Relaxed structures: P42/mnm MgF2(100) on R3c LiNbO3(11-20)

3 cells of MgF2(100) on 1 of LiNbO3(11-20), with [011] along [1-10-1]; the film is strained by +0.4% and −2.5% in the plane and +1.0% along its normal. The learned potential PET-MAD placed the film on the substrate, for up to three pairs of terminations. DFT then relaxed up to 6 Å on each side of the interface, with the rest of the substrate held and the rest of the film rigid, and the same atoms of each slab alone.

The interface (48 F, 16 Li, 24 Mg, 16 Nb and 48 O atoms), relaxed in r2SCAN+rVV10:
152
Lattice="5.4703 0 0 0.6924 7.4553 0 0 0 51.84" pbc="T T F"
O 4.745 6.531 6.594
O 2.467 2.186 6.721
O 0.582 4.113 6.827
Li 2.831 0.301 7.336
Li 3.527 3.794 7.362
Nb 0.654 5.929 7.508
Nb 0.922 2.321 7.635
O 0.73 0.363 7.665
O 2.706 5.439 8.357
O 4.518 2.683 8.567
O 5.454 5.618 9.205
O 1.706 2.798 9.26
O 3.28 0.341 9.391
Nb 3.5 5.818 9.994
Nb 3.397 2.082 10.074
Li 5.73 3.826 10.153
Li 6.033 7.361 10.227
O 3.704 4.102 10.735
O 5.143 1.732 11.003
O 2.115 6.504 11.043
O 2.432 1.812 11.727
O 4.901 6.462 11.651
O 0.981 4.075 11.981
Li 2.739 0.002 12.645
Nb 0.548 2.104 12.645
Li 3.085 3.73 12.645
Nb 0.894 5.832 12.645
O 0.635 0.347 13.308
O 2.791 5.518 13.547
O 4.56 2.759 13.635
O 1.825 2.759 14.211
O 5.526 5.518 14.298
O 3.37 0.347 14.537
Li 0.004 0.002 15.201
Nb 3.283 2.104 15.201
Li 0.35 3.73 15.201
Nb 3.63 5.832 15.201
O 3.716 4.075 15.865
O 5.18 1.791 16.104
O 2.171 6.486 16.191
O 4.906 6.486 16.767
O 2.445 1.791 16.855
O 0.981 4.075 17.094
Li 2.739 0.002 17.757
Nb 0.548 2.104 17.757
Li 3.085 3.73 17.757
Nb 0.894 5.832 17.757
O 0.635 0.347 18.421
O 4.56 2.759 18.747
O 2.791 5.518 18.66
O 1.825 2.759 19.323
O 5.526 5.518 19.411
O 3.37 0.347 19.65
Li 0.004 0.002 20.314
Nb 3.283 2.104 20.314
Li 0.35 3.73 20.314
Nb 3.63 5.832 20.314
O 3.716 4.075 20.977
O 5.16 1.808 21.231
O 2.175 6.464 21.317
O 4.883 6.475 21.887
O 2.412 1.774 21.968
O 0.977 4.08 22.208
Li 3.035 3.835 22.795
Li 3.37 7.374 22.829
Nb 0.623 2.109 22.874
Nb 0.832 5.819 22.933
O 0.576 0.347 23.515
O 4.457 2.82 23.741
O 2.729 5.497 23.799
O 1.695 2.718 24.478
O 5.481 5.527 24.57
O 3.265 0.324 24.676
Nb 3.455 2.097 25.188
Li 0.138 0.087 25.46
Nb 3.538 5.84 25.453
Li 0.374 3.538 25.71
O 3.58 4.088 26.172
O 4.953 1.745 26.256
O 2.182 6.558 26.404
F 4.91 6.671 27.024
F 2.533 1.781 27.097
F 0.992 4.21 27.242
Mg 4.241 1.047 28.005
Mg 2.641 3.553 28.003
Mg 1.076 5.985 27.995
F 0.357 0.303 28.855
F 4.232 2.804 28.877
F 2.692 5.286 28.896
F 3.093 0.302 29.408
F 1.526 2.789 29.454
F 5.396 5.306 29.453
Mg 1.505 1.039 30.319
Mg 5.394 3.533 30.315
Mg 3.803 6.016 30.344
F 5.386 1.776 31.218
F 3.811 4.263 31.238
F 2.208 6.752 31.228
F 2.66 1.775 31.75
F 1.073 4.268 31.75
F 4.949 6.757 31.756
Mg 4.244 1.042 32.663
Mg 2.651 3.527 32.663
Mg 1.059 6.013 32.663
F 0.346 0.294 33.576
F 4.224 2.78 33.576
F 2.631 5.265 33.576
F 3.08 0.293 34.063
F 1.487 2.779 34.063
F 5.365 5.264 34.063
Mg 1.509 1.042 34.978
Mg 5.387 3.528 34.978
Mg 3.794 6.013 34.978
F 5.408 1.791 35.894
F 3.816 4.276 35.894
F 2.223 6.761 35.894
F 2.67 1.79 36.382
F 1.078 4.275 36.382
F 4.955 6.76 36.382
Mg 4.244 1.042 37.295
Mg 2.651 3.527 37.295
Mg 1.059 6.013 37.295
F 0.346 0.294 38.208
F 4.224 2.78 38.208
F 2.631 5.265 38.208
F 3.08 0.293 38.696
F 1.487 2.779 38.696
F 5.365 5.264 38.696
Mg 1.509 1.042 39.611
Mg 5.387 3.528 39.611
Mg 3.794 6.013 39.611
F 5.395 1.78 40.516
F 3.803 4.265 40.516
F 2.21 6.75 40.516
F 2.654 1.776 41.047
F 1.062 4.261 41.047
F 4.939 6.746 41.047
Mg 4.248 1.044 41.94
Mg 2.655 3.529 41.94
Mg 1.063 6.014 41.94
F 0.391 0.325 42.818
F 4.269 2.81 42.818
F 2.676 5.295 42.818
F 3.176 0.358 43.447
F 1.584 2.843 43.447
F 5.461 5.328 43.447
Mg 1.468 1.015 44.287
Mg 5.346 3.5 44.287
Mg 3.753 5.985 44.287
F 5.626 1.926 45.288
F 4.033 4.412 45.288
F 2.44 6.897 45.288

The strained slab of P42/mnm MgF2(100) alone (48 F and 24 Mg atoms), relaxed in r2SCAN+rVV10:
72
Lattice="5.4703 0 0 0.6924 7.4553 0 0 0 32" pbc="T T F"
F 2.88 1.917 6.868
F 1.287 4.402 6.868
F 5.165 6.887 6.868
Mg 4.209 1.016 7.845
Mg 2.616 3.501 7.845
Mg 1.024 5.986 7.845
F 0.45 0.359 8.684
F 4.327 2.845 8.684
F 2.735 5.33 8.684
F 3.136 0.328 9.319
F 1.543 2.813 9.319
F 5.421 5.298 9.319
Mg 1.521 1.046 10.187
Mg 5.398 3.531 10.187
Mg 3.806 6.016 10.187
F 5.395 1.776 11.085
F 3.802 4.261 11.085
F 2.21 6.746 11.085
F 2.664 1.779 11.624
F 1.071 4.264 11.624
F 4.949 6.749 11.624
Mg 4.249 1.042 12.526
Mg 2.657 3.528 12.526
Mg 1.064 6.013 12.526
F 0.351 0.295 13.439
F 4.229 2.78 13.439
F 2.637 5.265 13.439
F 3.085 0.293 13.926
F 1.492 2.779 13.926
F 5.37 5.264 13.926
Mg 1.514 1.043 14.841
Mg 5.392 3.528 14.841
Mg 3.799 6.013 14.841
F 5.414 1.791 15.757
F 3.821 4.276 15.757
F 2.229 6.761 15.757
F 2.676 1.79 16.245
F 1.083 4.275 16.245
F 4.961 6.76 16.245
Mg 4.249 1.042 17.158
Mg 2.657 3.528 17.158
Mg 1.064 6.013 17.158
F 0.351 0.295 18.072
F 4.229 2.78 18.072
F 2.637 5.265 18.072
F 3.085 0.293 18.559
F 1.492 2.779 18.559
F 5.37 5.264 18.559
Mg 1.514 1.043 19.474
Mg 5.392 3.528 19.474
Mg 3.799 6.013 19.474
F 5.401 1.78 20.379
F 3.808 4.265 20.379
F 2.215 6.75 20.379
F 2.66 1.776 20.91
F 1.067 4.261 20.91
F 4.945 6.746 20.91
Mg 4.253 1.044 21.803
Mg 2.661 3.529 21.803
Mg 1.068 6.014 21.803
F 0.396 0.325 22.681
F 4.274 2.81 22.681
F 2.681 5.295 22.681
F 3.182 0.358 23.31
F 1.589 2.843 23.31
F 5.467 5.328 23.31
Mg 1.473 1.015 24.151
Mg 5.351 3.5 24.151
Mg 3.758 5.986 24.151
F 5.631 1.927 25.152
F 4.038 4.412 25.152
F 2.446 6.897 25.152
